Relaxed structures from a DFT study of randomly placed C atoms on N sites in HfN (Fm-3m); 12.0 per 100 lattice sites, or 24% of the N sites

They can include metastable forms, forms that only their symmetry keeps from distorting, and reference structures, such as a clean host or a free molecule. Many lattices were held, and may come from another functional. Learned potentials proposed many of the starting structures, and made any amorphous part.

A periodic cell (25 C, 104 Hf and 79 N atoms), relaxed in PBEsol with the lattice free:
208
Lattice="6.7768 -9.0455 6.7757 -11.2994 -6.7803 0.0098 4.5299 -6.7809 -11.3005" pbc="T T T"
Hf 0.007 -13.566 -9.051
Hf 0.018 -9.056 -9.057
Hf 2.257 -6.785 -9.052
N -4.536 -15.832 -9.03
Hf -4.498 -13.563 -9.049
C -2.259 -13.555 -9.028
N -4.508 -11.298 -9.024
Hf -2.227 -11.309 -9.041
C 0.022 -11.296 -9.025
Hf 2.26 -11.312 -9.027
N 2.283 -9.059 -9.026
Hf 4.521 -9.059 -9.035
N -2.251 -9.022 -9.038
N 4.522 -6.81 -9.027
Hf -2.251 -18.063 -6.789
N 0.003 -18.106 -6.784
Hf -4.498 -15.824 -6.775
C -2.264 -15.822 -6.775
Hf -0.003 -15.825 -6.779
N 2.297 -15.825 -6.768
N -4.515 -13.555 -6.76
Hf -2.241 -13.574 -6.786
Hf 2.275 -13.575 -6.777
N 4.526 -13.566 -6.777
Hf 6.787 -13.554 -6.8
N 0.025 -13.545 -6.756
N -6.757 -11.315 -6.782
Hf -4.506 -11.297 -6.776
N -2.255 -11.302 -6.767
Hf 0.007 -11.295 -6.791
N 2.274 -11.323 -6.776
Hf 4.531 -11.312 -6.784
N 6.788 -11.303 -6.789
Hf 2.262 -9.054 -6.756
N 4.524 -9.053 -6.79
N -4.497 -9.044 -6.783
Hf -2.243 -9.043 -6.761
N 0.011 -9.035 -6.785
Hf 0.004 -6.791 -6.771
N 2.253 -6.791 -6.773
Hf 4.516 -6.789 -6.758
Hf 2.271 -4.511 -6.798
N -2.264 -18.092 -4.556
Hf 2.259 -20.364 -4.514
N 0.006 -20.348 -4.539
Hf -0.001 -18.069 -4.505
N 2.27 -18.088 -4.526
Hf 4.548 -18.075 -4.528
C 6.784 -18.082 -4.525
N -4.519 -15.819 -4.519
Hf -2.233 -15.819 -4.512
C 0.017 -15.826 -4.522
Hf 2.245 -15.826 -4.516
N 4.516 -15.818 -4.517
Hf 6.799 -15.832 -4.52
C 9.05 -15.828 -4.53
Hf -4.534 -13.564 -4.501
Hf 0.013 -13.582 -4.487
N 2.282 -13.565 -4.525
Hf 4.528 -13.572 -4.54
N 6.774 -13.55 -4.545
Hf 9.046 -13.581 -4.518
N -2.259 -13.545 -4.508
Hf -6.772 -11.309 -4.498
N -4.501 -11.309 -4.523
Hf -2.246 -11.285 -4.508
N 0.005 -11.314 -4.521
Hf 2.259 -11.293 -4.525
N 4.525 -11.323 -4.534
Hf 6.785 -11.292 -4.523
C 2.264 -9.051 -4.52
N -6.766 -9.015 -4.506
Hf -4.501 -9.048 -4.526
C -2.264 -9.042 -4.521
Hf 0.004 -9.041 -4.495
Hf 4.51 -9.038 -4.518
N -4.544 -6.787 -4.525
Hf -2.266 -6.782 -4.523
N 0.002 -6.775 -4.534
Hf 2.279 -6.8 -4.507
C 4.529 -6.783 -4.524
Hf -0.008 -4.502 -4.502
N 2.272 -4.513 -4.52
Hf -0.013 -20.349 -2.271
Hf -2.251 -18.085 -2.255
C 0.032 -18.105 -2.261
Hf 2.257 -18.089 -2.264
Hf -4.499 -15.838 -2.256
N 2.303 -15.828 -2.256
Hf 4.542 -15.822 -2.271
Hf 2.241 -13.567 -2.26
N 4.518 -13.582 -2.286
C 9.043 -13.587 -2.266
Hf 6.803 -13.545 -2.277
Hf -4.532 -11.291 -2.264
Hf -0.003 -11.299 -2.252
N 2.257 -11.315 -2.271
Hf 4.527 -11.318 -2.256
C 6.765 -11.304 -2.288
Hf -6.784 -9.053 -2.257
N 4.523 -9.051 -2.251
N -4.531 -9.032 -2.269
Hf -2.247 -9.036 -2.27
Hf 2.246 -9.048 -2.27
N -6.779 -6.768 -2.278
Hf 0 -6.777 -2.263
Hf 4.516 -6.766 -2.274
Hf -2.256 -4.517 -2.27
Hf 2.265 -4.519 -2.254
Hf 0.005 -2.263 -2.254
C -2.267 -15.804 -2.248
Hf 0 -15.829 -2.248
N 6.774 -15.825 -2.242
N -4.516 -13.553 -2.238
Hf -2.239 -13.569 -2.245
C 0.007 -13.55 -2.245
C -6.774 -11.293 -2.249
N -2.265 -11.301 -2.241
N -9.032 -9.032 -2.244
C 0 -9.04 -2.24
Hf -4.52 -6.777 -2.248
N -2.266 -6.773 -2.245
N 2.258 -6.783 -2.238
C 0.001 -4.519 -2.245
C -2.244 -18.087 0.022
Hf 0.001 -18.092 -0.01
N -4.525 -15.797 0.011
Hf -2.256 -15.836 -0.004
N 0.019 -15.819 0.035
Hf 2.275 -15.838 -0.003
N 4.529 -15.829 -0.025
Hf -4.523 -13.557 0.008
Hf -0.005 -13.556 -0.005
N 2.254 -13.581 -0.008
Hf 4.518 -13.553 0.008
N 6.783 -13.6 -0.016
N -2.271 -13.548 0.022
Hf -6.776 -11.304 -0.012
N -4.516 -11.312 -0.004
Hf -2.268 -11.291 0.011
N -0.022 -11.298 0.013
Hf 2.259 -11.304 0.007
C 4.508 -11.3 -0.017
Hf 6.784 -11.305 -0.008
Hf 4.516 -9.064 -0.008
Hf -9.032 -9.024 0.017
N -6.782 -9.049 -0.014
Hf -4.522 -9.042 0.012
N -2.252 -9.044 0.014
Hf 0.009 -9.042 -0.008
N 2.265 -9.032 0.009
C -9.048 -6.782 0.009
Hf -6.774 -6.775 0.008
C -4.503 -6.789 -0.017
Hf -2.266 -6.796 0.01
N 0.013 -6.784 0.017
Hf 2.273 -6.783 0.011
N 4.526 -6.79 0.009
N -6.792 -4.502 -0.005
Hf -4.515 -4.519 0.015
N -2.237 -4.539 0.013
Hf 0.007 -4.529 -0.007
N 2.263 -4.524 0.012
Hf -2.276 -2.252 0.01
N 0.01 -2.279 0.025
Hf -0.008 -0.014 0.003
Hf 2.265 -13.547 2.249
Hf 4.516 -11.301 2.249
Hf -2.265 -18.078 2.254
Hf -4.515 -15.84 2.267
N -2.254 -15.807 2.272
Hf -0.004 -15.816 2.265
N -4.533 -13.565 2.264
Hf -2.277 -13.556 2.271
N -0.024 -13.57 2.275
C 4.51 -13.576 2.258
N -6.786 -11.321 2.26
Hf -4.527 -11.293 2.256
N -2.27 -11.308 2.261
Hf 0.002 -11.304 2.273
C 2.24 -11.297 2.261
C 6.791 -11.292 2.273
C -4.508 -9.056 2.258
Hf 2.262 -9.055 2.262
Hf -6.772 -9.034 2.262
Hf -2.272 -9.047 2.275
N 0.003 -9.037 2.272
N 4.527 -9.011 2.255
N -2.22 -6.789 2.267
Hf 0.028 -6.779 2.279
N 2.279 -6.782 2.252
Hf 4.517 -6.78 2.254
N 0.01 -4.523 2.264
Hf 2.263 -4.525 2.259
N -4.529 -15.81 4.518
Hf -2.261 -15.816 4.549
Hf -4.521 -13.566 4.519
N -2.267 -13.551 4.523
Hf -0.017 -13.552 4.525
N 2.232 -13.574 4.504
Hf -2.272 -11.297 4.521
N -0.022 -11.3 4.523
Hf 2.254 -11.306 4.521
N 4.522 -11.303 4.536
Hf 4.511 -9.051 4.536
Hf 0.016 -9.041 4.529
N 2.263 -9.029 4.518
N 4.521 -6.785 4.499

A periodic cell (25 C, 104 Hf and 79 N atoms), relaxed in PBEsol with the lattice free:
208
Lattice="-11.2969 -0.001 -6.7725 -4.5277 9.0332 9.0464 4.5301 9.0354 -9.0475" pbc="T T T"
Hf -4.491 9.039 -13.561
N -6.791 9.034 -13.546
N -9.028 4.519 -11.3
Hf -9.02 6.769 -11.288
N -6.773 6.782 -11.303
Hf -4.517 6.79 -11.296
N -9.016 9.026 -11.304
Hf -6.746 9.027 -11.292
C -4.513 9.023 -11.279
Hf -2.256 9.032 -11.321
N 0.038 9.037 -11.292
N -6.788 11.278 -11.295
Hf -4.494 11.277 -11.311
C -9.034 13.541 -11.285
Hf -9.048 9.035 -9.051
Hf -9.015 4.52 -9.043
C -6.778 4.526 -9.045
N -9.023 6.779 -9.038
Hf -6.758 6.769 -9.039
N -4.502 6.789 -9.041
Hf -2.254 6.765 -9.026
N -6.764 9.046 -9.032
Hf -4.495 9.043 -9.045
N -2.252 9.01 -9.048
Hf -0.009 9.029 -9.026
N 2.252 9.045 -9.05
N -9.022 11.293 -9.042
Hf -6.773 11.299 -9.032
N -4.53 11.293 -9.021
Hf -2.252 11.303 -9.045
Hf -9.039 13.549 -9.047
N -6.776 13.545 -9.025
Hf -9.038 2.248 -6.77
N -6.766 2.263 -6.791
Hf -11.282 4.522 -6.77
N -9.04 4.537 -6.771
Hf -6.785 4.527 -6.806
N -4.523 4.514 -6.768
Hf -2.236 4.511 -6.781
N -11.278 6.758 -6.782
Hf -9.03 6.788 -6.793
N -6.782 6.787 -6.774
Hf -4.505 6.777 -6.783
C -2.268 6.756 -6.793
Hf -0.007 6.765 -6.777
N 2.283 6.78 -6.77
Hf -11.295 9.021 -6.769
N -9.03 9.033 -6.789
Hf -6.789 9.039 -6.786
N -4.55 9.036 -6.769
Hf -2.247 9.033 -6.764
C 0.022 9.034 -6.796
Hf 2.239 9.028 -6.781
N -11.292 11.296 -6.765
Hf -9.043 11.278 -6.788
N -6.784 11.289 -6.778
Hf -4.504 11.29 -6.763
C -2.272 11.306 -6.777
Hf -0.014 11.303 -6.782
N 2.284 11.273 -6.792
N -9.041 13.53 -6.769
Hf -6.794 13.539 -6.766
Hf -11.29 13.571 -6.765
N -4.542 13.55 -6.788
Hf -2.248 13.555 -6.785
Hf -9.049 15.819 -6.766
N -6.768 15.794 -6.787
Hf -11.281 18.058 -6.768
Hf -11.271 2.248 -4.511
Hf -6.783 2.249 -4.511
C -9.041 2.273 -4.522
N -4.487 2.279 -4.52
N -11.274 4.494 -4.527
Hf -9.016 4.501 -4.511
N -6.761 4.538 -4.538
Hf -4.518 4.522 -4.526
N -2.267 4.49 -4.518
Hf 0.005 4.511 -4.537
Hf -11.304 6.781 -4.499
N -9.021 6.771 -4.544
Hf -6.774 6.79 -4.499
N -4.526 6.768 -4.527
Hf -2.255 6.779 -4.523
N 0.028 6.763 -4.517
C -11.305 9.044 -4.52
Hf -9.054 9.042 -4.502
N -6.767 9.036 -4.532
Hf -4.494 9.027 -4.51
C -2.268 9.034 -4.514
Hf -0.013 9.031 -4.526
Hf -11.296 11.28 -4.514
N -9.042 11.302 -4.532
Hf -6.791 11.282 -4.521
N -4.54 11.287 -4.509
Hf -2.257 11.285 -4.509
N 0.011 11.305 -4.516
Hf 2.258 11.305 -4.524
Hf -9.033 13.536 -4.52
N -6.788 13.531 -4.514
N -11.288 13.558 -4.51
Hf -4.53 13.563 -4.52
N -2.268 13.576 -4.496
Hf 0.015 13.563 -4.536
Hf -11.291 15.815 -4.53
N -9.042 15.771 -4.499
Hf -6.765 15.812 -4.517
C -4.516 15.803 -4.519
Hf -0.003 2.248 -2.261
C -6.757 2.255 -2.257
Hf -4.526 2.253 -2.262
N -2.257 2.253 -2.254
Hf -11.314 4.523 -2.256
N -9.039 4.515 -2.253
N -4.499 4.505 -2.276
Hf -2.249 4.519 -2.267
Hf -13.555 6.766 -2.256
Hf -9.043 6.789 -2.263
C -6.771 6.783 -2.262
Hf -4.509 6.779 -2.258
Hf -0.007 6.782 -2.27
Hf -11.295 9.023 -2.263
C -9.04 9.038 -2.255
Hf -6.802 9.035 -2.255
Hf -2.242 9.034 -2.263
C 0.024 9.033 -2.255
N -11.322 11.311 -2.265
N -6.777 11.308 -2.264
Hf -4.496 11.292 -2.254
Hf -0.01 11.287 -2.255
Hf -6.779 13.543 -2.27
N -4.526 13.549 -2.255
N -9.026 13.554 -2.271
N -0.007 13.568 -2.252
Hf -4.514 15.809 -2.278
N -2.259 15.818 -2.253
Hf -6.773 4.516 -2.248
N 0.004 4.498 -2.248
C -2.254 6.75 -2.25
C -11.302 6.768 -2.237
N -4.533 9.044 -2.241
Hf -9.053 11.28 -2.245
C -2.262 11.317 -2.24
Hf -11.294 13.567 -2.238
Hf -2.262 13.553 -2.249
N -6.779 15.78 -2.249
Hf -0.002 15.824 -2.236
N -4.501 2.248 -0.01
Hf -2.253 2.252 -0.005
N -0.009 2.277 -0.002
Hf -9.026 4.509 0.004
C -6.788 4.526 0.008
Hf -4.534 4.523 0.014
N -2.235 4.497 -0.016
N -13.563 6.775 0.023
Hf -11.303 6.76 -0.01
N -9.054 6.76 0.019
Hf -6.788 6.767 -0.016
N -4.522 6.792 0.005
Hf -2.251 6.772 0.007
Hf -13.57 9.034 0.021
N -11.316 9.019 0.018
Hf -9.042 9.046 -0.01
N -6.767 9.044 0.021
Hf -4.52 9.036 0.014
N -2.272 9.041 0.021
N -13.573 11.291 -0.006
Hf -11.287 11.308 -0.004
C -9.038 11.291 0.011
Hf -6.797 11.297 -0.001
N -4.516 11.286 0.003
Hf -2.253 11.295 -0.001
Hf -9.053 13.538 0.008
Hf -4.513 13.548 0.023
N -6.77 13.552 -0.016
N -2.249 13.552 0.005
N -4.528 15.808 -0.008
Hf -2.246 15.817 0.004
C -0.004 15.807 0.002
Hf -9.04 11.29 2.246
C -4.526 4.526 2.263
Hf -2.274 4.523 2.273
Hf -9.047 6.775 2.294
N -6.793 6.802 2.275
Hf -4.513 6.77 2.262
C -2.268 6.781 2.256
C -13.559 9.031 2.253
Hf -11.315 9.027 2.286
N -9.032 9.032 2.263
Hf -6.782 9.039 2.276
N -4.536 9.04 2.258
Hf -2.254 9.025 2.274
N -6.784 11.276 2.27
Hf -4.52 11.304 2.267
N -2.257 11.305 2.272
C -4.513 13.539 2.265
Hf -2.273 13.561 2.263
Hf -6.81 6.791 4.541
N -4.541 6.791 4.529
C -11.29 9.025 4.523
Hf -9.051 9.024 4.526
N -6.777 9.035 4.527
Hf -4.53 9.037 4.515
N -2.283 9.063 4.531
Hf -6.763 11.278 4.534
N -4.513 11.284 4.532
Hf -2.271 11.309 4.523
Hf -6.773 9.033 6.78
N -4.524 9.042 6.774

A periodic cell (25 C, 104 Hf and 79 N atoms), relaxed in PBEsol with the lattice free:
208
Lattice="0.0002 -9.0397 9.0387 -4.5193 9.0533 9.0522 -13.5419 -2.2592 -2.2592" pbc="T T T"
Hf -13.539 -4.514 -0.003
N -13.537 -2.267 0.002
Hf -11.285 -2.265 0.013
N -9.041 -2.255 0.005
Hf -13.546 -0.017 -0.015
N -11.283 -0.016 0.011
Hf -4.523 0.003 0.009
N -2.252 -0.019 0.015
N -2.252 -2.276 2.25
Hf -4.515 2.241 2.248
N -13.553 -4.514 2.257
Hf -11.299 -4.531 2.257
N -9.047 -4.505 2.258
Hf -6.765 -4.51 2.264
Hf -13.538 -2.254 2.26
C -6.781 -2.254 2.255
N -11.286 -2.25 2.254
Hf -9.017 -2.248 2.264
Hf -4.528 -2.232 2.251
N -13.544 -0.009 2.264
Hf -11.305 0.01 2.273
N -9.057 0.003 2.262
Hf -6.766 -0.001 2.283
C -4.503 0.012 2.262
Hf -2.268 -0.023 2.282
Hf -13.555 2.245 2.263
N -2.262 2.24 2.271
C -15.798 2.255 2.271
N -11.282 2.257 2.283
N -13.544 -6.767 4.519
Hf -11.289 -6.769 4.5
N -9.04 -6.759 4.523
Hf -13.547 -4.504 4.512
N -11.29 -4.511 4.52
Hf -9.013 -4.506 4.514
C -6.776 -4.526 4.532
Hf -4.538 -4.513 4.521
N -2.264 -4.515 4.512
N -13.545 -2.257 4.514
Hf -11.301 -2.257 4.507
Hf -6.771 -2.26 4.513
N -4.492 -2.264 4.53
Hf -2.25 -2.267 4.5
N -9.051 -2.25 4.534
N -15.789 -0.011 4.519
Hf -13.541 -0.008 4.523
N -11.287 0.003 4.521
Hf -9.016 0.008 4.517
C -6.775 0.007 4.532
Hf -4.528 0.001 4.512
N -2.249 -0.004 4.536
Hf -15.793 2.271 4.528
N -13.53 2.256 4.522
Hf -11.296 2.258 4.525
N -9.054 2.265 4.517
Hf -6.773 2.274 4.537
N -4.5 2.265 4.515
Hf -2.249 2.283 4.523
N -11.297 4.504 4.524
Hf -9.024 4.516 4.529
Hf -4.513 4.53 4.531
Hf -13.535 -11.275 6.78
C -13.539 -9.038 6.787
Hf -11.308 -9.027 6.782
N -9.038 -9.038 6.803
Hf -13.554 -6.793 6.784
N -11.276 -6.772 6.773
Hf -9.023 -6.777 6.806
N -6.77 -6.774 6.783
Hf -4.517 -6.803 6.796
N -2.265 -6.76 6.777
Hf -0.009 -6.785 6.805
N -13.519 -4.504 6.753
Hf -11.274 -4.517 6.799
N -9.026 -4.511 6.773
Hf -6.773 -4.517 6.764
N -4.514 -4.517 6.773
Hf -2.258 -4.501 6.781
Hf -9.024 -2.257 6.791
N -6.774 -2.261 6.808
N -15.788 -2.242 6.769
Hf -13.538 -2.243 6.789
N -11.275 -2.247 6.765
Hf -4.517 -2.246 6.813
N -2.259 -2.249 6.757
Hf -15.801 0.036 6.784
N -13.524 0.009 6.773
Hf -11.285 0.01 6.764
N -9.039 -0.013 6.777
Hf -6.771 0.021 6.769
N -4.493 0.007 6.79
Hf -2.241 -0.008 6.771
C -15.799 2.28 6.793
Hf -13.567 2.264 6.788
N -11.296 2.262 6.773
Hf -9.014 2.252 6.806
C -6.767 2.267 6.789
Hf -4.526 2.268 6.811
Hf -15.81 4.515 6.794
N -13.547 4.535 6.796
Hf -11.286 4.52 6.794
N -9.042 4.537 6.782
Hf -6.782 4.517 6.771
N -4.517 4.549 6.79
N -15.802 6.799 6.805
N -11.291 6.781 6.788
N -6.768 6.793 6.814
Hf -4.52 6.802 6.81
N -6.781 -9.021 9.03
Hf -11.271 -6.765 9.049
C -9.026 -6.785 9.04
Hf -6.793 -6.76 9.038
N -4.525 -6.78 9.042
Hf -2.243 -6.768 9.044
Hf -13.54 -4.507 9.036
C -11.28 -4.518 9.042
Hf -9.035 -4.533 9.046
N -6.766 -4.51 9.047
Hf -4.5 -4.505 9.047
C -2.257 -4.526 9.027
Hf -15.78 -2.271 9.048
Hf -11.299 -2.278 9.041
C -13.54 -2.249 9.031
N -9.017 -2.249 9.037
C -4.519 -2.25 9.043
N -11.287 0.006 9.012
N -6.768 -0.012 9.05
N -13.551 2.28 9.04
Hf -11.285 2.288 9.043
Hf -6.773 2.281 9.044
C -11.301 4.533 9.039
Hf -9.054 4.514 9.047
Hf -4.496 4.518 9.049
N -9.019 6.792 9.043
Hf -9.025 -9.022 9.05
N -13.542 -6.802 9.053
C -15.802 -4.508 9.054
Hf -6.751 -2.262 9.055
Hf -2.261 -2.273 9.055
N -15.808 0.012 9.051
Hf -13.546 -0.006 9.053
Hf -9.03 0.027 9.051
Hf -4.507 0.012 9.057
Hf -15.81 2.288 9.059
C -9.038 2.271 9.05
C -4.508 2.266 9.055
Hf -13.535 4.54 9.052
N -15.803 4.551 9.05
N -6.774 4.555 9.07
Hf -11.296 6.777 9.063
Hf -6.769 6.789 9.062
N -4.529 6.802 9.058
Hf -9.021 -6.783 11.276
N -6.765 -6.754 11.286
Hf -15.799 -4.538 11.298
N -13.536 -4.541 11.319
Hf -11.286 -4.529 11.285
N -9.031 -4.515 11.318
Hf -6.775 -4.504 11.333
N -4.53 -4.522 11.307
Hf -2.265 -4.501 11.303
N -11.276 -2.274 11.304
N -6.78 -2.254 11.307
N -15.814 -2.25 11.316
Hf -13.548 -2.24 11.304
Hf -9.029 -2.23 11.295
Hf -4.51 -2.24 11.292
Hf -15.805 0.039 11.315
C -13.556 0.017 11.297
Hf -11.29 0.005 11.318
C -9.031 0 11.293
Hf -6.786 0.013 11.335
N -4.511 0.023 11.323
Hf -9.029 2.243 11.29
Hf -18.046 2.271 11.312
C -15.809 2.283 11.316
Hf -13.564 2.259 11.301
N -11.291 2.268 11.305
N -6.767 2.29 11.329
Hf -4.515 2.272 11.287
N -9.012 4.534 11.319
Hf -6.779 4.542 11.328
N -4.54 4.536 11.313
N -15.813 -4.497 13.575
Hf -13.552 -4.497 13.576
C -6.78 -4.502 13.564
C -13.55 -2.263 13.579
N -9.034 -2.279 13.564
Hf -15.783 -2.243 13.575
Hf -11.307 -2.25 13.563
Hf -6.769 -2.245 13.577
N -4.51 -2.236 13.592
N -15.823 0.022 13.579
Hf -13.547 -0.001 13.559
C -11.301 0.01 13.569
Hf -9.035 0.013 13.565
C -6.758 0.023 13.576
Hf -4.526 0.021 13.577
Hf -11.295 2.272 13.567
N -9.031 2.301 13.582
Hf -6.78 2.27 13.576
N -4.535 2.276 13.571
Hf -13.552 -2.24 15.822
Hf -9.03 -2.22 15.833
Hf -11.274 0.011 15.803
C -9.035 0.014 15.845
Hf -6.793 0.018 15.816
N -4.513 0.008 15.836
